Relaxed structures from a DFT study of these cases:
- interstitial H in TaN (P-6m2)
- a neutral N vacancy in TaN (P-6m2)
- H trapped at a vacancy of N in TaN (P-6m2)
- a neutral Ta vacancy in TaN (P-6m2)
- H trapped at a vacancy of Ta in TaN (P-6m2)
- H migration by the interstitial mechanism in TaN (P-6m2)

They can include metastable forms, forms that only their symmetry keeps from distorting, and reference structures, such as a clean host or a free molecule. Many lattices were held, and may come from another functional. Learned potentials proposed many of the starting structures, and made any amorphous part.

A supercell (1 H, 64 N and 64 Ta atoms), relaxed in r2SCAN:
129
Lattice="0 0 -11.5559 5.8809 -10.1861 0 -5.8809 -10.1861 0" pbc="T T T"
N -0.019 -18.664 -10.104
N -1.473 -16.13 -10.113
N 1.47 -16.125 -10.116
N -2.942 -13.585 -10.113
N -0.001 -13.583 -10.111
N 2.941 -13.583 -10.111
N -4.41 -11.059 -10.104
N -1.467 -11.038 -10.116
N 1.47 -11.035 -10.111
N 4.407 -11.038 -10.116
N -2.92 -8.479 -10.105
N 0.001 -8.487 -10.113
N 2.939 -8.487 -10.113
N -1.468 -5.943 -10.113
N 1.47 -5.943 -10.111
N 0.002 -3.399 -10.113
Ta -0.002 -15.278 -8.666
Ta -1.47 -12.735 -8.666
Ta 1.47 -12.733 -8.666
Ta -2.94 -10.187 -8.667
Ta 0.002 -10.185 -8.666
Ta 2.939 -10.185 -8.666
Ta -4.41 -7.639 -8.667
Ta -1.468 -7.639 -8.665
Ta 1.47 -7.639 -8.667
Ta 4.409 -7.639 -8.665
Ta -2.938 -5.092 -8.666
Ta 0.001 -5.094 -8.667
Ta 2.94 -5.094 -8.667
Ta -1.47 -2.549 -8.666
Ta 1.47 -2.549 -8.665
Ta 0 -0.001 -8.667
N 0.001 -18.676 -7.225
N -1.47 -16.129 -7.223
N 1.47 -16.13 -7.225
N -2.94 -13.583 -7.223
N 0 -13.582 -7.223
N 2.94 -13.582 -7.223
N -4.411 -11.035 -7.225
N -1.471 -11.036 -7.225
N 1.47 -11.036 -7.223
N 4.412 -11.036 -7.225
N -2.941 -8.49 -7.225
N 0 -8.49 -7.223
N 2.94 -8.49 -7.223
N -1.47 -5.943 -7.223
N 1.47 -5.943 -7.223
N 0 -3.396 -7.223
Ta 0 -15.28 -5.779
Ta -1.471 -12.733 -5.779
Ta 1.47 -12.733 -5.779
Ta -2.94 -10.186 -5.779
Ta 0 -10.186 -5.779
Ta 2.941 -10.186 -5.779
Ta -4.411 -7.64 -5.778
Ta -1.47 -7.64 -5.779
Ta 1.47 -7.64 -5.779
Ta 4.411 -7.64 -5.779
Ta -2.94 -5.094 -5.779
Ta 0 -5.093 -5.779
Ta 2.941 -5.093 -5.779
Ta -1.47 -2.547 -5.779
Ta 1.47 -2.547 -5.778
Ta 0 0 -5.779
N 0.001 -18.676 -4.332
N -1.47 -16.129 -4.334
N 1.47 -16.13 -4.333
N -2.94 -13.583 -4.334
N 0 -13.582 -4.334
N 2.94 -13.582 -4.334
N -4.411 -11.035 -4.332
N -1.471 -11.036 -4.333
N 1.47 -11.036 -4.334
N 4.412 -11.036 -4.333
N -2.941 -8.49 -4.332
N 0 -8.49 -4.334
N 2.94 -8.49 -4.334
N -1.47 -5.943 -4.334
N 1.47 -5.943 -4.334
N 0 -3.397 -4.334
Ta -0.002 -15.278 -2.891
Ta -1.47 -12.735 -2.891
Ta 1.47 -12.733 -2.891
Ta -2.94 -10.187 -2.89
Ta 0.002 -10.185 -2.891
Ta 2.939 -10.185 -2.891
Ta -4.411 -7.639 -2.89
Ta -1.468 -7.639 -2.892
Ta 1.47 -7.639 -2.89
Ta 4.409 -7.639 -2.892
Ta -2.938 -5.092 -2.891
Ta 0.001 -5.094 -2.89
Ta 2.94 -5.094 -2.89
Ta -1.47 -2.549 -2.891
Ta 1.47 -2.55 -2.892
Ta 0 -0.001 -2.89
N -0.02 -18.664 -1.453
N -4.411 -11.059 -1.452
N -2.921 -8.478 -1.452
N -1.473 -16.13 -1.444
N 1.47 -16.125 -1.441
N -2.942 -13.585 -1.444
N -0.001 -13.583 -1.446
N 2.941 -13.583 -1.446
N -1.467 -11.038 -1.441
N 1.47 -11.035 -1.446
N 4.407 -11.038 -1.441
N 0.001 -8.487 -1.444
N 2.939 -8.487 -1.444
N -1.468 -5.944 -1.444
N 1.47 -5.943 -1.446
N 0.002 -3.399 -1.444
Ta 1.47 -17.757 0
Ta -0.005 -15.271 -0.001
Ta -1.466 -12.742 -0.001
Ta 1.47 -12.733 -0.001
Ta -2.881 -10.221 -0.001
Ta 0.01 -10.186 -0.001
Ta 2.931 -10.186 -0.001
Ta 5.821 -10.221 0
H -4.411 -9.338 -0.003
Ta -1.464 -7.637 -0.001
Ta 1.47 -7.639 -0.001
Ta 4.405 -7.636 -0.001
Ta -2.935 -5.085 -0.001
Ta 0.002 -5.094 -0.001
Ta 2.939 -5.094 -0.001
Ta -1.475 -2.556 -0.001
Ta 1.47 -2.554 -0.001

A supercell (1 H, 63 N and 64 Ta atoms), relaxed in r2SCAN:
128
Lattice="0 0 -11.5559 5.8809 -10.1861 0 -5.8809 -10.1861 0" pbc="T T T"
Ta -4.394 -12.726 -11.554
N 0 -18.676 -10.113
N -1.471 -16.129 -10.112
N 1.471 -16.129 -10.113
N -2.932 -13.585 -10.106
N 0 -13.583 -10.114
N 2.932 -13.585 -10.107
N -4.409 -11.028 -10.106
N -1.47 -11.036 -10.111
N 1.47 -11.036 -10.111
N 4.409 -11.029 -10.107
N -2.941 -8.489 -10.114
N 0 -8.489 -10.111
N 2.942 -8.489 -10.114
N -1.476 -5.948 -10.107
N 1.476 -5.948 -10.108
N 0 -3.396 -10.107
Ta -2.938 -15.28 -8.665
Ta 0 -15.28 -8.667
Ta -1.469 -12.733 -8.666
Ta 1.47 -12.733 -8.666
Ta -2.94 -10.186 -8.666
Ta 0 -10.186 -8.666
Ta 2.941 -10.186 -8.666
Ta -4.411 -7.639 -8.667
Ta -1.47 -7.64 -8.666
Ta 1.471 -7.64 -8.666
Ta 4.411 -7.64 -8.667
Ta -2.942 -5.094 -8.665
Ta 0 -5.091 -8.669
Ta -1.469 -2.548 -8.668
Ta 1.469 -2.548 -8.668
Ta 0 0.002 -8.665
N 0 -18.675 -7.222
N -1.47 -16.129 -7.222
N 1.47 -16.129 -7.222
N -2.94 -13.581 -7.222
N 0 -13.583 -7.222
N 2.941 -13.581 -7.222
N -4.41 -11.037 -7.222
N -1.47 -11.036 -7.222
N 1.47 -11.036 -7.222
N 4.41 -11.036 -7.222
N -2.941 -8.489 -7.222
N 0 -8.489 -7.222
N 2.941 -8.489 -7.222
N -1.469 -5.943 -7.222
N 1.469 -5.943 -7.222
N 0 -3.396 -7.222
Ta -2.938 -15.28 -5.78
Ta 0 -15.28 -5.777
Ta -1.47 -12.733 -5.779
Ta 1.47 -12.733 -5.779
Ta -5.881 -10.184 -5.779
Ta -2.94 -10.186 -5.778
Ta 0 -10.186 -5.778
Ta 2.941 -10.186 -5.779
Ta -4.411 -7.64 -5.777
Ta -1.47 -7.64 -5.779
Ta 1.471 -7.64 -5.779
Ta 4.412 -7.64 -5.777
Ta -2.942 -5.094 -5.78
Ta 0 -5.091 -5.776
Ta -1.468 -2.548 -5.776
Ta 1.469 -2.548 -5.776
N 0 -18.676 -4.332
N -1.47 -16.129 -4.332
N 1.471 -16.129 -4.332
N -2.932 -13.585 -4.337
N 0 -13.583 -4.33
N 2.933 -13.584 -4.338
N -4.409 -11.028 -4.338
N -1.47 -11.036 -4.333
N 1.47 -11.036 -4.334
N 4.409 -11.028 -4.338
N -2.941 -8.489 -4.33
N 0 -8.489 -4.333
N 2.942 -8.489 -4.33
N -1.476 -5.948 -4.337
N 1.477 -5.949 -4.338
N 0 -3.396 -4.338
Ta -1.468 -17.825 -2.889
Ta 1.469 -17.825 -2.888
Ta 0 -15.282 -2.888
Ta -4.392 -12.725 -2.889
Ta -1.466 -12.734 -2.889
Ta 1.466 -12.734 -2.889
Ta 4.393 -12.723 -2.889
Ta -2.94 -10.183 -2.889
Ta 0 -10.186 -2.888
Ta 2.94 -10.183 -2.889
Ta -1.472 -7.642 -2.889
Ta 1.474 -7.642 -2.889
Ta -2.933 -5.089 -2.889
Ta 0.002 -5.112 -2.891
Ta 2.934 -5.089 -2.888
Ta 0 -0.01 -2.888
H -0.017 -3.375 -1.465
N 0 -18.678 -1.445
N -1.471 -16.128 -1.444
N 1.472 -16.128 -1.444
N -2.931 -13.579 -1.444
N 0 -13.58 -1.445
N 2.932 -13.578 -1.444
N -4.405 -11.032 -1.445
N -1.469 -11.035 -1.444
N 1.469 -11.035 -1.444
N 4.404 -11.031 -1.444
N -2.938 -8.491 -1.444
N 0 -8.49 -1.444
N 2.939 -8.491 -1.444
N 1.471 -5.951 -1.445
N -1.47 -5.949 -1.445
Ta -1.468 -17.825 0
Ta 1.468 -17.825 0
Ta 0 -15.282 0
Ta -1.467 -12.734 0
Ta 1.466 -12.734 0
Ta 4.392 -12.724 0
Ta -2.94 -10.184 0
Ta 0 -10.186 0
Ta 2.939 -10.183 0.001
Ta -1.473 -7.642 0.001
Ta 1.473 -7.642 0.001
Ta -2.932 -5.088 -0.001
Ta 0.001 -5.111 0
Ta 2.933 -5.089 0
Ta 0 -0.01 0

A supercell (1 H, 64 N and 63 Ta atoms), relaxed in r2SCAN:
128
Lattice="0 0 -11.5559 5.8809 -10.1861 0 -5.8809 -10.1861 0" pbc="T T T"
N 0.009 -18.576 -10.05
N -1.471 -16.126 -10.117
N 1.474 -16.125 -10.121
N -2.943 -13.59 -10.12
N -0.001 -13.581 -10.116
N 2.94 -13.588 -10.121
N -4.32 -11.09 -10.078
N -1.467 -11.03 -10.12
N 1.467 -11.037 -10.117
N -2.962 -8.498 -10.126
N -0.005 -8.488 -10.117
N 2.927 -8.481 -10.105
N -1.471 -5.943 -10.116
N 1.467 -5.94 -10.116
N -0.003 -3.374 -10.126
N 4.326 -11.091 -10.048
Ta -5.875 -10.19 -8.786
Ta -1.458 -17.819 -8.668
Ta 1.466 -17.818 -8.665
Ta 0 -15.273 -8.666
Ta -4.401 -12.73 -8.67
Ta -1.466 -12.736 -8.667
Ta 1.465 -12.736 -8.666
Ta 4.4 -12.732 -8.665
Ta -2.939 -10.199 -8.67
Ta 0 -10.187 -8.668
Ta 2.94 -10.2 -8.668
Ta -1.472 -7.642 -8.668
Ta 1.47 -7.64 -8.667
Ta -2.939 -5.095 -8.669
Ta 0 -5.093 -8.668
Ta 2.94 -5.094 -8.668
N 0.002 -18.688 -7.235
N -1.468 -16.128 -7.22
N 1.47 -16.127 -7.22
N -2.939 -13.583 -7.221
N -0.001 -13.581 -7.221
N 2.939 -13.583 -7.22
N -4.419 -11.031 -7.237
N -1.469 -11.037 -7.221
N 1.471 -11.037 -7.22
N 4.423 -11.031 -7.235
N -2.939 -8.49 -7.219
N 0 -8.49 -7.223
N 2.943 -8.49 -7.221
N -1.468 -5.944 -7.223
N 1.471 -5.943 -7.223
N 0.001 -3.397 -7.219
Ta 0 -15.281 -5.778
Ta -1.471 -12.733 -5.778
Ta 1.472 -12.733 -5.778
Ta -2.944 -10.187 -5.778
Ta 0.001 -10.188 -5.778
Ta 2.947 -10.186 -5.777
Ta -4.411 -7.645 -5.778
Ta -1.471 -7.642 -5.778
Ta 1.474 -7.642 -5.778
Ta 4.414 -7.645 -5.778
Ta -2.941 -5.094 -5.778
Ta 0.001 -5.093 -5.778
Ta 2.942 -5.094 -5.778
Ta -1.467 -2.545 -5.778
Ta 1.468 -2.544 -5.778
Ta 0.002 -0.002 -5.778
N 0.003 -18.688 -4.32
N -1.468 -16.128 -4.335
N 1.471 -16.127 -4.336
N -2.939 -13.583 -4.335
N 0 -13.581 -4.334
N 2.939 -13.583 -4.336
N -4.418 -11.031 -4.319
N -1.469 -11.037 -4.335
N 1.471 -11.037 -4.335
N 4.423 -11.031 -4.32
N -2.939 -8.49 -4.336
N 0 -8.49 -4.333
N 2.943 -8.49 -4.334
N -1.468 -5.944 -4.332
N 1.471 -5.943 -4.333
N 0.002 -3.397 -4.337
Ta -1.457 -17.819 -2.887
Ta 1.466 -17.818 -2.89
Ta 0 -15.273 -2.889
Ta -4.4 -12.731 -2.886
Ta -1.466 -12.736 -2.889
Ta 1.465 -12.736 -2.889
Ta 4.401 -12.733 -2.89
Ta -2.938 -10.199 -2.886
Ta 0 -10.187 -2.888
Ta 2.941 -10.2 -2.887
Ta -1.471 -7.642 -2.887
Ta 1.47 -7.641 -2.889
Ta -2.939 -5.095 -2.887
Ta 0 -5.093 -2.887
Ta 2.94 -5.094 -2.888
Ta -5.875 -10.19 -2.769
N 0.01 -18.575 -1.505
N -4.319 -11.09 -1.479
N 4.329 -11.094 -1.506
N -1.47 -16.126 -1.439
N 1.474 -16.125 -1.434
N -2.943 -13.59 -1.436
N -0.001 -13.581 -1.439
N 2.94 -13.588 -1.435
N -1.467 -11.03 -1.435
N 1.468 -11.037 -1.438
N -2.962 -8.498 -1.429
N -0.004 -8.488 -1.439
N 2.927 -8.481 -1.45
N -1.471 -5.943 -1.439
N 1.467 -5.94 -1.439
N -0.003 -3.374 -1.43
Ta -1.446 -17.84 0
Ta 1.414 -17.836 0
Ta 0.002 -15.278 0
Ta -4.398 -12.691 -0.001
Ta -1.475 -12.731 0
Ta 1.471 -12.735 0
Ta 4.393 -12.677 0.001
Ta -2.974 -10.223 0
Ta 0.001 -10.185 0
Ta 2.965 -10.2 0
H 4.611 -9.453 0.001
Ta -1.489 -7.648 0
Ta 1.474 -7.643 0
Ta -2.939 -5.094 0
Ta -0.004 -5.075 0
Ta 2.94 -5.096 0
